Relaxed structures from a DFT study of Cu substituting for Al at the Σ5 (310)[001] symmetric tilt grain boundary in CsCl-type NiAl

They can include metastable forms and reference structures, such as a clean host or a free molecule. Learned potentials proposed many of the starting structures, and made any amorphous part.

A periodic cell (Al83CuNi84), relaxed in r2SCAN with the first 24 atoms held:
168
Lattice="8.5913 0 0 0 9.056 0 0 0 26.1439" pbc="T T T"
Ni 0 1.01 0
Ni 2.864 1.01 0
Ni 5.728 1.01 0
Al 1.432 5.395 0
Al 4.296 5.395 0
Al 7.159 5.395 0
Ni 0 7.196 1.179
Ni 2.864 7.196 1.179
Ni 5.728 7.196 1.179
Al 1.432 2.71 1.275
Al 4.296 2.71 1.275
Al 7.159 2.71 1.275
Al 1.432 0.002 1.853
Al 4.296 0.002 1.853
Al 7.159 0.002 1.853
Al 1.432 0.002 24.291
Al 4.296 0.002 24.291
Al 7.159 0.002 24.291
Al 1.432 2.71 24.869
Al 4.296 2.71 24.869
Al 7.159 2.71 24.869
Ni 0 7.196 24.965
Ni 2.864 7.196 24.965
Ni 5.728 7.196 24.965
Ni 0 4.57 2.012
Ni 2.864 4.57 2.012
Ni 5.728 4.571 2.012
Al 1.432 6.341 2.918
Al 4.296 6.34 2.918
Al 7.16 6.34 2.919
Ni 0 1.767 2.97
Ni 2.864 1.768 2.97
Ni 5.728 1.767 2.97
Ni 0.001 8.173 3.74
Ni 2.865 8.173 3.74
Ni 5.729 8.172 3.741
Al 1.433 3.62 3.856
Al 4.297 3.62 3.856
Al 7.16 3.62 3.856
Al 1.433 0.89 4.741
Al 4.296 0.89 4.742
Al 7.16 0.89 4.742
Ni 0.003 5.438 4.735
Ni 2.864 5.438 4.735
Ni 5.729 5.439 4.732
Al 1.433 7.264 5.597
Al 4.295 7.263 5.598
Al 7.162 7.263 5.598
Ni 0.004 2.696 5.684
Ni 2.864 2.696 5.684
Ni 5.729 2.695 5.684
Ni 0.001 -0.001 6.539
Ni 2.867 -0.001 6.539
Al 4.295 4.522 6.545
Al 7.163 4.522 6.545
Ni 5.729 9.054 6.542
Al 1.434 4.526 6.553
Ni 0.008 6.347 7.409
Ni 2.859 6.346 7.409
Ni 5.729 6.348 7.4
Al 1.434 1.785 7.489
Al 4.293 1.787 7.49
Al 7.165 1.787 7.49
Al 1.435 8.159 8.33
Al 4.306 8.16 8.334
Al 7.154 8.16 8.334
Ni 0.011 3.612 8.358
Ni 2.857 3.612 8.358
Ni 5.729 3.607 8.351
Al 4.297 5.424 9.232
Al 7.163 5.424 9.232
Ni 0.012 0.872 9.344
Ni 2.855 0.872 9.344
Ni 5.73 0.882 9.34
Al 1.435 5.441 9.307
Ni 2.894 7.302 10.062
Ni 5.731 7.269 10.126
Ni 8.567 7.302 10.061
Al 1.435 2.706 10.174
Al 4.298 2.707 10.171
Al 7.163 2.707 10.171
Ni 2.897 4.445 11.088
Ni 8.565 4.446 11.088
Ni 5.731 4.497 11.08
Al 4.3 9.043 11.21
Al 7.161 9.043 11.21
Al 1.435 8.968 11.252
Al 4.233 6.348 11.799
Al 7.23 6.349 11.799
Cu 1.435 6.36 11.811
Ni 0.014 1.823 11.901
Ni 2.855 1.823 11.901
Ni 5.73 1.844 11.902
Al 1.436 3.675 13.049
Al 4.301 3.653 13.073
Al 7.163 3.653 13.073
Ni 5.731 8.039 13.054
Ni 2.93 8.09 13.106
Ni 8.532 8.089 13.106
Al 1.436 6.353 14.209
Ni 0.005 1.875 14.254
Ni 2.867 1.875 14.254
Ni 5.732 1.884 14.263
Al 4.313 6.356 14.341
Al 7.151 6.356 14.341
Al 1.436 0.009 14.902
Al 4.309 0.014 14.925
Al 7.154 0.014 14.925
Ni 0.011 4.506 15.056
Ni 2.861 4.506 15.056
Ni 5.732 4.496 15.079
Al 1.436 2.735 15.98
Al 4.293 2.733 15.988
Al 7.17 2.733 15.988
Ni 0.025 7.291 15.993
Ni 2.847 7.29 15.993
Ni 5.731 7.292 16.041
Ni 0.01 0.891 16.801
Ni 2.861 0.891 16.801
Ni 5.731 0.891 16.806
Al 1.435 5.45 16.889
Al 4.293 5.446 16.913
Al 7.169 5.446 16.913
Ni 0.009 3.633 17.798
Ni 2.861 3.634 17.798
Ni 5.731 3.628 17.795
Al 1.435 8.167 17.789
Al 4.288 8.168 17.791
Al 7.173 8.168 17.791
Al 1.435 1.798 18.655
Al 4.296 1.798 18.655
Al 7.165 1.798 18.655
Ni 0.007 6.363 18.737
Ni 2.861 6.363 18.737
Ni 5.73 6.368 18.738
Ni 0.005 0.004 19.591
Ni 2.863 0.004 19.591
Ni 5.73 0.005 19.587
Al 1.434 4.538 19.605
Al 4.297 4.538 19.604
Al 7.162 4.538 19.604
Ni 0.002 2.705 20.462
Ni 2.865 2.705 20.462
Ni 5.729 2.705 20.458
Al 1.433 7.272 20.547
Al 4.296 7.273 20.544
Al 7.162 7.274 20.544
Al 1.433 0.895 21.398
Al 4.297 0.895 21.395
Al 7.16 0.895 21.395
Ni 0.001 5.446 21.418
Ni 2.865 5.446 21.418
Ni 5.729 5.449 21.413
Al 1.433 3.625 22.29
Al 4.297 3.625 22.288
Al 7.16 3.625 22.288
Ni 0 8.178 22.402
Ni 2.865 8.178 22.403
Ni 5.728 8.178 22.402
Ni -0.001 1.77 23.17
Ni 2.865 1.77 23.17
Ni 5.728 1.77 23.17
Al 1.432 6.345 23.227
Al 4.296 6.345 23.227
Al 7.16 6.345 23.227
Ni 0 4.573 24.134
Ni 2.865 4.573 24.134
Ni 5.728 4.573 24.133

A periodic cell (Al83CuNi84), relaxed in r2SCAN with the first 24 atoms held:
168
Lattice="8.5913 0 0 0 9.056 0 0 0 26.1439" pbc="T T T"
Ni 0 1.01 0
Ni 2.864 1.01 0
Ni 5.728 1.01 0
Al 1.432 5.395 0
Al 4.296 5.395 0
Al 7.159 5.395 0
Ni 0 7.196 1.179
Ni 2.864 7.196 1.179
Ni 5.728 7.196 1.179
Al 1.432 2.71 1.275
Al 4.296 2.71 1.275
Al 7.159 2.71 1.275
Al 1.432 0.002 1.853
Al 4.296 0.002 1.853
Al 7.159 0.002 1.853
Al 1.432 0.002 24.291
Al 4.296 0.002 24.291
Al 7.159 0.002 24.291
Al 1.432 2.71 24.869
Al 4.296 2.71 24.869
Al 7.159 2.71 24.869
Ni 0 7.196 24.965
Ni 2.864 7.196 24.965
Ni 5.728 7.196 24.965
Ni 0.001 4.57 2.01
Ni 2.863 4.571 2.01
Ni 5.728 4.57 2.011
Al 1.432 6.341 2.916
Al 4.296 6.341 2.916
Al 7.16 6.341 2.916
Ni 0 1.768 2.969
Ni 2.864 1.768 2.969
Ni 5.727 1.768 2.969
Ni 0.002 8.174 3.737
Ni 2.864 8.174 3.737
Ni 5.729 8.176 3.736
Al 1.433 3.621 3.854
Al 4.296 3.62 3.854
Al 7.16 3.62 3.854
Al 1.432 0.891 4.74
Al 4.293 0.891 4.74
Al 7.163 0.891 4.74
Ni 0.001 5.441 4.731
Ni 2.866 5.441 4.73
Ni 5.729 5.438 4.727
Al 1.433 7.268 5.594
Al 4.297 7.268 5.588
Al 7.161 7.268 5.589
Ni 0 2.697 5.68
Ni 2.867 2.697 5.68
Ni 5.729 2.693 5.684
Ni 0.006 0.001 6.544
Ni 2.861 0 6.544
Ni 5.729 0.003 6.527
Al 1.434 4.527 6.539
Al 4.297 4.524 6.54
Al 7.161 4.523 6.54
Ni -0.001 6.359 7.395
Ni 2.868 6.359 7.395
Ni 5.729 6.352 7.386
Al 1.434 1.788 7.482
Al 4.297 1.784 7.492
Al 7.161 1.784 7.492
Ni 0.003 3.608 8.349
Ni 2.864 3.607 8.349
Al 4.311 8.166 8.322
Al 7.149 8.165 8.322
Ni 5.729 3.608 8.357
Al 1.435 8.164 8.354
Al 1.435 5.429 9.218
Al 4.304 5.428 9.222
Al 7.156 5.428 9.222
Ni 2.87 0.878 9.322
Ni 8.589 0.877 9.322
Ni 5.729 0.878 9.354
Ni 2.909 7.258 10.062
Ni 5.731 7.303 10.112
Ni 8.552 7.258 10.061
Al 1.434 2.693 10.163
Al 4.291 2.715 10.174
Al 7.169 2.714 10.174
Ni 0.023 4.504 11.068
Ni 2.847 4.505 11.068
Ni 5.731 4.479 11.071
Cu 1.435 8.996 11.207
Al 4.247 9.047 11.223
Al 7.214 9.046 11.223
Al 4.299 6.346 11.799
Al 7.163 6.346 11.799
Al 1.435 6.442 11.768
Ni 5.73 1.831 11.896
Ni 0.017 1.868 11.897
Ni 2.852 1.867 11.897
Al 4.296 3.643 13.062
Al 7.168 3.643 13.062
Al 1.436 3.662 13.071
Ni 2.898 8.034 13.117
Ni 8.565 8.035 13.117
Ni 5.731 8.058 13.054
Ni 0.004 1.853 14.254
Ni 2.868 1.854 14.255
Ni 5.732 1.857 14.254
Al 1.437 6.339 14.332
Al 4.304 6.346 14.347
Al 7.16 6.346 14.347
Al 1.436 9.053 14.923
Al 4.306 9.051 14.935
Al 7.157 9.051 14.935
Ni 0.005 4.479 15.072
Ni 2.867 4.479 15.072
Ni 5.732 4.482 15.073
Al 1.436 2.712 15.987
Al 4.299 2.713 15.987
Al 7.163 2.713 15.987
Ni 0.007 7.285 16.035
Ni 2.865 7.285 16.035
Ni 5.731 7.278 16.052
Ni 0.005 0.881 16.814
Ni 2.867 0.881 16.814
Ni 5.731 0.88 16.816
Al 1.435 5.432 16.918
Al 4.297 5.43 16.921
Al 7.165 5.43 16.921
Ni 0.004 3.614 17.798
Ni 2.866 3.614 17.798
Ni 5.731 3.614 17.799
Al 1.435 8.162 17.808
Al 4.296 8.162 17.81
Al 7.165 8.161 17.81
Al 1.435 1.789 18.663
Al 4.298 1.788 18.663
Al 7.163 1.788 18.663
Ni 0.004 6.356 18.748
Ni 2.865 6.356 18.748
Ni 5.73 6.355 18.749
Al 1.434 4.527 19.608
Al 4.297 4.527 19.608
Al 7.162 4.527 19.608
Ni 0.003 9.055 19.606
Ni 2.865 9.055 19.607
Ni 5.73 9.054 19.606
Ni 0.002 2.698 20.466
Ni 2.866 2.698 20.466
Ni 5.729 2.698 20.466
Al 1.433 7.266 20.553
Al 4.297 7.266 20.553
Al 7.162 7.266 20.553
Al 1.433 0.891 21.405
Al 4.297 0.891 21.404
Al 7.16 0.891 21.404
Ni 0.002 5.44 21.418
Ni 2.865 5.441 21.418
Ni 5.729 5.441 21.416
Al 1.433 3.621 22.292
Al 4.297 3.622 22.292
Al 7.16 3.622 22.292
Ni 0.001 8.175 22.406
Ni 2.864 8.175 22.406
Ni 5.728 8.175 22.406
Ni 0 1.769 23.174
Ni 2.864 1.769 23.174
Ni 5.728 1.769 23.174
Al 1.432 6.341 23.23
Al 4.296 6.341 23.229
Al 7.16 6.341 23.229
Ni 0 4.571 24.136
Ni 2.864 4.572 24.136
Ni 5.728 4.571 24.135

A periodic cell (Al83CuNi84), relaxed in r2SCAN with the first 24 atoms held:
168
Lattice="8.5913 0 0 0 9.056 0 0 0 26.1439" pbc="T T T"
Ni 0 1.01 0
Ni 2.864 1.01 0
Ni 5.728 1.01 0
Al 1.432 5.395 0
Al 4.296 5.395 0
Al 7.159 5.395 0
Ni 0 7.196 1.179
Ni 2.864 7.196 1.179
Ni 5.728 7.196 1.179
Al 1.432 2.71 1.275
Al 4.296 2.71 1.275
Al 7.159 2.71 1.275
Al 1.432 0.002 1.853
Al 4.296 0.002 1.853
Al 7.159 0.002 1.853
Al 1.432 0.002 24.291
Al 4.296 0.002 24.291
Al 7.159 0.002 24.291
Al 1.432 2.71 24.869
Al 4.296 2.71 24.869
Al 7.159 2.71 24.869
Ni 0 7.196 24.965
Ni 2.864 7.196 24.965
Ni 5.728 7.196 24.965
Ni 0 4.571 2.01
Ni 2.864 4.571 2.01
Ni 5.727 4.571 2.01
Al 1.432 6.342 2.915
Al 4.296 6.342 2.916
Al 7.16 6.342 2.916
Ni 0 1.768 2.97
Ni 2.864 1.768 2.97
Ni 5.727 1.768 2.971
Ni 0.001 8.175 3.737
Ni 2.865 8.175 3.738
Ni 5.729 8.175 3.738
Al 1.433 3.621 3.854
Al 4.296 3.621 3.854
Al 7.16 3.621 3.854
Al 1.432 0.892 4.742
Al 4.296 0.891 4.743
Al 7.16 0.891 4.743
Ni 0.001 5.442 4.727
Ni 2.865 5.442 4.727
Ni 5.729 5.442 4.728
Al 1.433 7.268 5.591
Al 4.296 7.269 5.593
Al 7.161 7.269 5.592
Ni 0.002 2.698 5.684
Ni 2.865 2.698 5.684
Ni 5.729 2.697 5.682
Ni 0.004 0 6.543
Ni 2.863 0 6.543
Ni 5.729 -0.001 6.544
Al 1.433 4.529 6.539
Al 4.297 4.529 6.538
Al 7.161 4.529 6.538
Ni 0.002 6.359 7.396
Ni 2.865 6.359 7.396
Ni 5.729 6.362 7.398
Al 1.434 1.791 7.492
Al 4.296 1.786 7.487
Al 7.163 1.786 7.487
Ni 0.001 3.613 8.349
Ni 2.866 3.613 8.349
Ni 5.729 3.61 8.343
Al 1.435 8.16 8.341
Al 4.292 8.166 8.341
Al 7.168 8.166 8.341
Al 1.435 5.432 9.225
Al 4.304 5.439 9.221
Al 7.156 5.439 9.221
Ni 0.014 0.882 9.342
Ni 2.854 0.881 9.341
Ni 5.73 0.88 9.337
Ni 0.011 7.287 10.122
Ni 2.86 7.287 10.121
Ni 5.731 7.308 10.108
Al 1.435 2.74 10.196
Al 4.3 2.707 10.16
Al 7.161 2.707 10.16
Ni 2.919 4.5 11.032
Ni 8.543 4.5 11.032
Ni 5.731 4.482 11.072
Al 4.29 0.011 11.23
Al 7.17 0.011 11.23
Al 1.435 9.05 11.242
Al 1.436 6.288 11.809
Al 4.308 6.352 11.799
Al 7.154 6.352 11.799
Ni 0.005 1.861 11.902
Ni 2.864 1.862 11.901
Ni 5.73 1.87 11.901
Al 4.245 3.671 13.073
Al 7.22 3.672 13.073
Cu 1.436 3.786 13.073
Ni 0.007 8.02 13.073
Ni 2.864 8.02 13.074
Ni 5.731 8.059 13.073
Ni 0.006 1.859 14.246
Ni 2.865 1.859 14.245
Ni 5.732 1.868 14.246
Al 1.436 6.286 14.338
Al 4.309 6.35 14.348
Al 7.155 6.35 14.348
Al 4.292 0.009 14.917
Al 7.171 0.009 14.918
Al 1.436 9.048 14.905
Ni 2.92 4.497 15.114
Ni 5.732 4.479 15.074
Ni 8.544 4.497 15.114
Al 1.436 2.739 15.95
Al 4.3 2.705 15.986
Al 7.162 2.705 15.986
Ni 0.011 7.283 16.026
Ni 2.861 7.283 16.026
Ni 5.731 7.305 16.04
Ni 0.016 0.879 16.806
Ni 2.855 0.879 16.805
Ni 5.731 0.878 16.81
Al 1.435 5.43 16.921
Al 4.305 5.437 16.926
Al 7.157 5.437 16.926
Ni 0.002 3.612 17.798
Ni 2.867 3.612 17.798
Ni 5.731 3.609 17.803
Al 1.435 8.158 17.805
Al 4.293 8.164 17.805
Al 7.169 8.164 17.805
Al 1.435 1.79 18.654
Al 4.297 1.785 18.659
Al 7.164 1.785 18.659
Ni 5.73 6.36 18.748
Ni 0.003 6.357 18.751
Ni 2.866 6.357 18.751
Al 1.434 4.528 19.606
Al 4.298 4.528 19.607
Al 7.162 4.528 19.607
Ni 0.005 9.055 19.603
Ni 2.864 9.055 19.603
Ni 5.73 9.054 19.602
Ni 0.003 2.697 20.46
Ni 2.865 2.697 20.46
Ni 5.729 2.697 20.462
Al 1.433 7.267 20.554
Al 4.297 7.268 20.553
Al 7.161 7.268 20.553
Al 1.433 0.892 21.403
Al 4.297 0.891 21.402
Al 7.16 0.891 21.402
Ni 0.001 5.441 21.417
Ni 2.865 5.441 21.418
Ni 5.729 5.441 21.416
Al 1.433 3.621 22.29
Al 4.297 3.621 22.29
Al 7.161 3.621 22.29
Ni 0.001 8.176 22.406
Ni 2.864 8.175 22.406
Ni 5.728 8.176 22.406
Ni 0 1.769 23.173
Ni 2.864 1.769 23.173
Ni 5.728 1.769 23.172
Al 1.432 6.341 23.229
Al 4.296 6.342 23.229
Al 7.16 6.342 23.229
Ni 0 4.571 24.134
Ni 2.865 4.571 24.134
Ni 5.728 4.571 24.134

A periodic cell (Al83CuNi84), relaxed in r2SCAN with the first 24 atoms held:
168
Lattice="8.5913 0 0 0 9.056 0 0 0 26.1439" pbc="T T T"
Ni 0 1.01 0
Ni 2.864 1.01 0
Ni 5.728 1.01 0
Al 1.432 5.395 0
Al 4.296 5.395 0
Al 7.159 5.395 0
Ni 0 7.196 1.179
Ni 2.864 7.196 1.179
Ni 5.728 7.196 1.179
Al 1.432 2.71 1.275
Al 4.296 2.71 1.275
Al 7.159 2.71 1.275
Al 1.432 0.002 1.853
Al 4.296 0.002 1.853
Al 7.159 0.002 1.853
Al 1.432 0.002 24.291
Al 4.296 0.002 24.291
Al 7.159 0.002 24.291
Al 1.432 2.71 24.869
Al 4.296 2.71 24.869
Al 7.159 2.71 24.869
Ni 0 7.196 24.965
Ni 2.864 7.196 24.965
Ni 5.728 7.196 24.965
Ni -0.001 4.572 2.009
Ni 2.865 4.572 2.009
Ni 5.728 4.572 2.01
Al 1.432 6.345 2.915
Al 4.296 6.346 2.914
Al 7.16 6.346 2.914
Ni 0.001 1.77 2.975
Ni 2.862 1.769 2.975
Ni 5.727 1.768 2.972
Ni 0.003 8.179 3.739
Ni 2.863 8.178 3.739
Ni 5.729 8.178 3.741
Al 1.433 3.625 3.854
Al 4.295 3.623 3.853
Al 7.161 3.623 3.853
Al 4.293 0.893 4.746
Al 7.163 0.893 4.747
Ni 0 5.451 4.722
Ni 2.866 5.451 4.722
Ni 5.729 5.45 4.724
Al 1.433 0.895 4.751
Al 1.433 7.273 5.597
Al 4.292 7.276 5.596
Al 7.166 7.276 5.596
Ni 0.005 2.701 5.687
Ni 2.861 2.701 5.688
Ni 5.729 2.698 5.676
Ni 5.729 0 6.542
Al 1.434 4.539 6.528
Al 4.305 4.537 6.529
Al 7.153 4.537 6.529
Ni 0.011 0.011 6.56
Ni 2.856 0.011 6.561
Ni 0.001 6.355 7.404
Ni 2.866 6.355 7.405
Ni 5.729 6.374 7.395
Al 1.434 1.815 7.531
Al 4.301 1.789 7.484
Al 7.157 1.789 7.484
Ni 2.904 3.646 8.301
Ni 8.554 3.646 8.3
Al 1.434 8.152 8.343
Al 4.3 8.169 8.346
Al 7.161 8.169 8.346
Ni 5.729 3.614 8.351
Al 1.434 5.393 9.234
Al 4.305 5.441 9.225
Al 7.156 5.44 9.225
Ni 2.876 0.857 9.33
Ni 5.73 0.893 9.347
Ni 8.584 0.857 9.33
Cu 1.434 2.742 10.069
Al 4.26 2.718 10.146
Al 7.2 2.719 10.146
Ni 0.006 7.277 10.111
Ni 2.864 7.278 10.111
Ni 5.731 7.296 10.122
Ni 0.001 4.492 11.079
Ni 2.87 4.492 11.078
Ni 5.731 4.471 11.058
Al 1.434 0.011 11.207
Al 4.291 0.008 11.237
Al 7.169 0.008 11.237
Al 1.435 6.347 11.803
Al 4.296 6.336 11.801
Al 7.166 6.336 11.801
Ni 0.034 1.878 11.875
Ni 2.835 1.878 11.875
Ni 5.73 1.879 11.875
Al 4.299 3.649 13.07
Al 7.165 3.649 13.07
Al 1.436 3.659 13.066
Ni 0.007 8.037 13.077
Ni 2.864 8.038 13.077
Ni 5.731 8.029 13.071
Ni 2.876 1.841 14.237
Ni 5.732 1.844 14.243
Ni 8.588 1.841 14.237
Al 1.436 6.335 14.352
Al 4.299 6.335 14.351
Al 7.165 6.336 14.351
Al 1.436 9.044 14.928
Al 4.301 9.039 14.929
Al 7.162 9.039 14.93
Ni 0.005 4.473 15.081
Ni 2.867 4.473 15.08
Ni 5.732 4.475 15.082
Al 1.436 2.699 15.973
Al 4.3 2.703 15.98
Al 7.163 2.702 15.98
Ni 0.005 7.277 16.047
Ni 2.868 7.277 16.047
Ni 5.731 7.275 16.047
Ni 0.003 0.872 16.807
Ni 2.868 0.872 16.807
Ni 5.731 0.872 16.809
Al 1.435 5.423 16.925
Al 4.298 5.423 16.925
Al 7.163 5.423 16.926
Ni 0.004 3.602 17.794
Ni 2.866 3.602 17.794
Ni 5.731 3.603 17.796
Al 1.435 8.156 17.813
Al 4.299 8.156 17.813
Al 7.162 8.156 17.813
Al 1.435 1.78 18.66
Al 4.298 1.78 18.661
Al 7.162 1.78 18.661
Ni 0.003 6.35 18.753
Ni 5.73 6.349 18.753
Ni 2.866 6.35 18.753
Al 1.434 4.52 19.606
Al 4.297 4.519 19.606
Al 7.162 4.519 19.606
Ni 0.003 9.049 19.61
Ni 2.866 9.049 19.61
Ni 5.73 9.049 19.611
Ni 0.002 2.691 20.463
Ni 2.865 2.691 20.463
Ni 5.729 2.692 20.463
Al 1.433 7.262 20.555
Al 4.297 7.262 20.555
Al 7.161 7.262 20.555
Al 1.433 0.888 21.406
Al 4.297 0.888 21.406
Al 7.161 0.888 21.406
Ni 0.002 5.436 21.416
Ni 2.865 5.436 21.416
Ni 5.729 5.436 21.416
Al 1.433 3.618 22.291
Al 4.297 3.618 22.291
Al 7.16 3.618 22.291
Ni 0.001 8.172 22.408
Ni 2.864 8.172 22.408
Ni 5.728 8.172 22.407
Ni 0 1.767 23.175
Ni 2.864 1.768 23.175
Ni 5.728 1.767 23.174
Al 1.432 6.339 23.229
Al 4.296 6.339 23.229
Al 7.16 6.339 23.229
Ni 0 4.57 24.134
Ni 2.864 4.57 24.134
Ni 5.728 4.57 24.134

A slab (Al83CuNi84, net moment 1.7 μB), relaxed in r2SCAN with the first 24 atoms held:
168
Lattice="8.5913 0 0 0 9.056 0 0 0 38.56" pbc="T T F"
Al 1.433 8.987 15.665
Al 4.297 8.987 15.665
Al 7.16 8.987 15.665
Al 1.433 2.622 16.239
Al 4.297 2.622 16.239
Al 7.16 2.622 16.239
Ni 0.001 7.125 16.329
Ni 2.865 7.125 16.329
Ni 5.728 7.125 16.329
Ni 0.001 0.925 17.533
Ni 2.865 0.925 17.533
Ni 5.728 0.925 17.533
Al 1.433 5.325 17.505
Al 4.297 5.325 17.505
Al 7.16 5.325 17.505
Ni 0.001 7.131 18.692
Ni 2.865 7.131 18.692
Ni 5.728 7.131 18.692
Al 1.433 2.632 18.786
Al 4.297 2.632 18.786
Al 7.16 2.632 18.786
Al 1.433 8.985 19.389
Al 4.297 8.985 19.389
Al 7.16 8.985 19.389
Al 4.214 8.839 6.524
Al 7.246 8.838 6.525
Ni 0.018 4.548 6.639
Ni 2.849 4.548 6.639
Ni 5.73 4.565 6.63
Cu 1.434 8.933 6.571
Al 1.434 2.669 7.236
Al 4.302 2.716 7.245
Al 7.157 2.716 7.245
Ni 0.008 7.111 7.427
Ni 2.861 7.111 7.428
Ni 5.73 7.174 7.38
Ni 5.73 0.861 8.112
Ni 2.903 0.904 8.204
Ni 8.556 0.904 8.205
Al 1.434 5.353 8.336
Al 4.302 5.382 8.316
Al 7.157 5.383 8.316
Al 1.435 8.099 9.123
Ni 2.875 3.503 9.198
Ni 5.73 3.516 9.203
Ni 8.584 3.503 9.198
Al 4.307 8.076 9.171
Al 7.153 8.076 9.171
Al 1.435 1.714 10.037
Al 4.313 1.7 10.03
Al 7.147 1.7 10.031
Ni 0.004 6.287 10.133
Ni 2.864 6.286 10.132
Ni 5.729 6.285 10.146
Al 1.434 4.439 10.978
Al 4.297 4.443 10.981
Al 7.162 4.443 10.981
Ni 0.007 8.966 10.968
Ni 2.861 8.966 10.968
Ni 5.73 8.954 11.01
Ni -0.001 2.609 11.852
Ni 2.869 2.61 11.852
Ni 5.73 2.604 11.851
Al 1.434 7.187 11.926
Al 4.292 7.182 11.932
Al 7.166 7.182 11.932
Al 1.434 0.806 12.77
Al 4.291 0.805 12.776
Al 7.167 0.805 12.775
Ni 0.004 5.358 12.787
Ni 2.863 5.358 12.787
Ni 5.729 5.357 12.793
Al 1.434 3.544 13.665
Al 4.297 3.545 13.666
Al 7.162 3.545 13.666
Ni 0.005 8.097 13.778
Ni 2.863 8.097 13.778
Ni 5.729 8.097 13.773
Ni 0.003 1.693 14.533
Ni 2.864 1.694 14.533
Ni 5.729 1.694 14.53
Al 1.433 6.26 14.601
Al 4.296 6.26 14.601
Al 7.162 6.26 14.602
Ni 0.002 4.487 15.508
Ni 2.864 4.487 15.509
Ni 5.729 4.489 15.506
Ni 0.002 4.506 19.499
Ni 2.865 4.507 19.499
Ni 5.729 4.506 19.5
Al 1.433 6.27 20.427
Al 4.297 6.27 20.427
Al 7.161 6.271 20.427
Ni 0.001 1.699 20.488
Ni 2.865 1.698 20.488
Ni 5.729 1.698 20.487
Al 1.433 3.563 21.346
Al 4.297 3.563 21.346
Al 7.161 3.563 21.346
Ni 0.002 8.091 21.275
Ni 2.865 8.091 21.276
Ni 5.729 8.091 21.275
Ni 0.002 5.371 22.235
Ni 2.866 5.371 22.235
Ni 5.729 5.371 22.235
Al 1.433 0.814 22.254
Al 4.297 0.814 22.254
Al 7.161 0.814 22.254
Ni 0.002 2.644 23.149
Ni 2.866 2.644 23.149
Ni 5.73 2.644 23.149
Al 1.434 7.18 23.131
Al 4.298 7.18 23.131
Al 7.162 7.18 23.131
Al 1.434 4.463 24.048
Al 4.298 4.463 24.048
Al 7.162 4.463 24.048
Ni 0.003 8.975 24.059
Ni 2.866 8.975 24.059
Ni 5.73 8.975 24.059
Al 1.435 1.743 24.945
Al 4.299 1.743 24.945
Al 7.162 1.743 24.945
Ni 0.003 6.265 24.961
Ni 2.867 6.264 24.961
Ni 5.73 6.265 24.961
Ni 0.003 3.556 25.851
Ni 2.867 3.556 25.851
Ni 5.731 3.556 25.851
Al 1.435 8.072 25.861
Al 4.299 8.072 25.861
Al 7.163 8.072 25.861
Ni 0.003 0.859 26.746
Ni 2.867 0.859 26.746
Ni 5.731 0.859 26.746
Al 1.435 5.347 26.796
Al 4.299 5.347 26.796
Al 7.163 5.347 26.796
Al 1.436 2.677 27.666
Al 4.299 2.677 27.666
Al 7.163 2.677 27.666
Ni 0.004 7.143 27.661
Ni 2.867 7.143 27.661
Ni 5.731 7.143 27.661
Al 1.436 8.982 28.519
Al 4.299 8.982 28.519
Al 7.163 8.982 28.519
Ni 0.004 4.466 28.676
Ni 2.868 4.466 28.676
Ni 5.731 4.466 28.676
Ni 0.004 1.724 29.398
Ni 2.867 1.724 29.398
Ni 5.731 1.724 29.398
Al 1.436 6.288 29.569
Al 4.3 6.288 29.569
Al 7.163 6.288 29.569
Ni 0.004 8.128 30.229
Ni 2.868 8.128 30.229
Ni 5.731 8.128 30.229
Al 1.436 3.506 30.442
Al 4.3 3.506 30.442
Al 7.163 3.506 30.442
Al 1.436 0.707 31.291
Al 4.3 0.707 31.291
Al 7.164 0.707 31.291
Ni 0.004 2.457 32.029
Ni 2.868 2.457 32.029
Ni 5.732 2.456 32.029
